Relaxed structures: Fm-3m PbSe(111) on P63/m AcCl3(10-10)

2 cells of PbSe(111) on 1 of AcCl3(10-10), with [1-10] along [0001]; the film is strained by +4.8% and +1.1% in the plane and −3.6% along its normal. The learned potential PET-MAD placed the film on the substrate, for up to three pairs of terminations. DFT then relaxed up to 6 Å on each side of the interface, with the rest of the substrate held and the rest of the film rigid, and the same atoms of each slab alone.

The interface (6 Ac, 18 Cl, 14 Pb and 14 Se atoms), relaxed in r2SCAN+rVV10:
52
Lattice="4.5523 0 0 0 7.6097 0 0 0 56" pbc="T T F"
Cl 1.136 4.814 6.542
Cl 1.137 1.808 7.87
Ac 3.415 3.862 8.228
Cl 3.415 6.852 8.443
Cl 1.142 4.593 10.083
Ac 1.134 0.012 10.278
Cl 3.417 2.013 10.591
Cl 3.414 6.41 11.871
Cl 1.138 1.2 13.015
Cl 1.138 5.603 14.413
Ac 3.414 0 14.64
Cl 3.414 2.998 14.986
Cl 1.138 0.807 16.492
Ac 1.138 3.805 16.837
Cl 3.414 5.812 17.064
Cl 3.414 2.605 18.462
Cl 1.138 5.005 19.606
Cl 1.136 1.804 21.133
Ac 3.413 3.818 21.221
Cl 3.412 6.831 21.621
Cl 1.136 4.623 22.998
Ac 1.134 7.564 23.614
Cl 3.41 2.079 23.821
Cl 3.41 6.304 24.965
Pb 1.125 3.451 26.053
Se 1.129 0.79 26.883
Se 3.402 4.144 27.713
Pb 3.403 1.447 28.762
Pb 1.124 5.307 29.444
Se 1.125 2.816 30.82
Se 3.401 6.598 30.972
Pb 1.124 0.2 32.612
Pb 3.401 4.005 32.612
Se 3.401 1.469 34.322
Se 1.124 5.274 34.322
Pb 1.124 2.737 36.033
Pb 3.401 6.542 36.033
Se 1.124 0.2 37.743
Se 3.401 4.005 37.743
Pb 3.401 1.469 39.453
Pb 1.124 5.274 39.453
Se 1.124 2.737 41.163
Se 3.401 6.542 41.163
Pb 1.124 0.2 42.873
Pb 3.401 4.005 42.873
Se 3.403 1.329 44.563
Se 1.128 5.306 44.616
Pb 3.402 6.498 46.253
Pb 1.128 2.719 46.387
Se 3.407 3.766 48.005
Se 1.13 0.225 48.103
Pb 3.405 1.447 49.45

The strained slab of Fm-3m PbSe(111) alone (14 Pb and 14 Se atoms), relaxed in r2SCAN+rVV10:
28
Lattice="4.5523 0 0 0 7.6097 0 0 0 38.4" pbc="T T F"
Pb 1.116 2.715 7.547
Se 3.392 3.973 8.839
Se 1.116 0.375 8.947
Pb 3.393 1.439 10.565
Pb 1.116 5.271 10.709
Se 3.392 6.5 12.327
Se 1.115 2.831 12.375
Pb 1.114 0.166 14.069
Pb 3.39 3.971 14.069
Se 3.39 1.434 15.779
Se 1.114 5.239 15.779
Pb 1.114 2.702 17.49
Pb 3.39 6.507 17.49
Se 1.114 0.166 19.2
Se 3.39 3.971 19.2
Pb 3.39 1.434 20.91
Pb 1.114 5.239 20.91
Se 1.114 2.702 22.62
Se 3.39 6.507 22.62
Pb 1.114 0.166 24.33
Pb 3.39 3.971 24.33
Se 3.393 1.294 26.02
Se 1.117 5.271 26.073
Pb 3.392 6.464 27.71
Pb 1.117 2.685 27.844
Se 3.396 3.732 29.462
Se 1.119 0.191 29.561
Pb 3.395 1.413 30.907
